Relaxed crystal structures

RbZnBi (P63/mmc), relaxed in r2SCAN:
{"group": "P6_3/mmc", "cell": {"a": 4.697, "c": 11.371}, "sites": [["Rb", "2a", 0, 0, 0], ["Zn", "2c", "1/3", "2/3", 0.25], ["Bi", "2d", "1/3", "2/3", 0.75]]}

NaZnBi (P63/mmc), relaxed in r2SCAN:
{"group": "P6_3/mmc", "cell": {"a": 4.606, "c": 9.138}, "sites": [["Na", "2a", 0, 0, 0], ["Zn", "2c", "1/3", "2/3", 0.25], ["Bi", "2d", "1/3", "2/3", 0.75]]}
